Relaxed surfaces of KAlTe2 (C2/c)

Miller indices refer to the conventional cell with roughly a = 11.8 Å, b = 11.8 Å, c = 16.4 Å, beta = 100.3°. A slab's termination, or an adsorbate's site, needn't be the most stable one. Unless it was free, the lattice is the bulk crystal's, which may come from another functional.

A (11-1) slab (16 Al, 16 K and 32 Te atoms), relaxed in r2SCAN+rVV10:
64
Lattice="8.357 0 0 -2.0981 17.2809 0 0 0 32.3577" pbc="T T F"
Te 0.005 14.424 7.724
K 2.084 0.361 8.502
Te 0.084 3.249 9.681
Te 4.081 3.258 9.672
Al -0.001 13.864 10.127
K -0.012 9.718 10.511
K 4.178 9.681 10.462
Te 6.265 6.893 10.564
Al 6.258 2.553 10.738
Te 2.082 6.894 10.671
Te 2.127 12.389 10.759
Te 6.218 12.403 10.757
Al -0.02 5.423 11.188
Al 4.188 5.427 11.187
Te 0.011 16.051 11.66
K 4.159 15.052 11.79
K 2.092 2.117 12.528
Te 6.245 1.247 12.92
Al 2.051 11.853 13.291
Al 6.295 11.862 13.288
Te 0.058 4.907 13.749
Te 4.111 4.913 13.749
Te 4.178 10.425 14.01
Te -0.011 10.388 14.072
Al -0.001 15.305 14.135
Al 6.261 3.536 14.275
Te 2.166 14.005 14.778
Te 6.186 14.01 14.777
K 2.095 7.741 14.967
K 6.258 7.656 15.03
Te 2.096 0.231 15.588
K 4.177 16.708 15.904
K 2.082 3.599 16.454
Te 6.261 2.795 16.769
K 0.001 12.652 17.328
K 4.165 12.567 17.391
Te 0.073 6.297 17.58
Te 4.094 6.303 17.58
Al -0.002 16.771 18.082
Al 6.261 5.002 18.222
Te 2.082 9.882 18.348
Te 6.27 9.919 18.285
Te 2.148 15.395 18.609
Te 6.202 15.401 18.609
Al -0.035 8.445 19.07
Al 4.208 8.455 19.066
Te 2.113 1.78 19.437
K 6.265 0.909 19.829
K 2.1 5.255 20.568
Te 6.249 4.257 20.697
Al 2.071 14.88 21.171
Al 6.279 14.884 21.169
Al 2.1 0.474 21.62
Te 0.042 7.904 21.601
Te 4.133 7.919 21.599
Te 4.177 13.414 21.687
K 6.271 10.589 21.847
Te -0.005 13.415 21.793
K 2.082 10.627 21.896
Al 6.261 6.443 22.23
Te 2.178 17.05 22.686
Te 6.175 17.059 22.677
K 6.273 2.666 23.856
Te 6.254 5.883 24.634
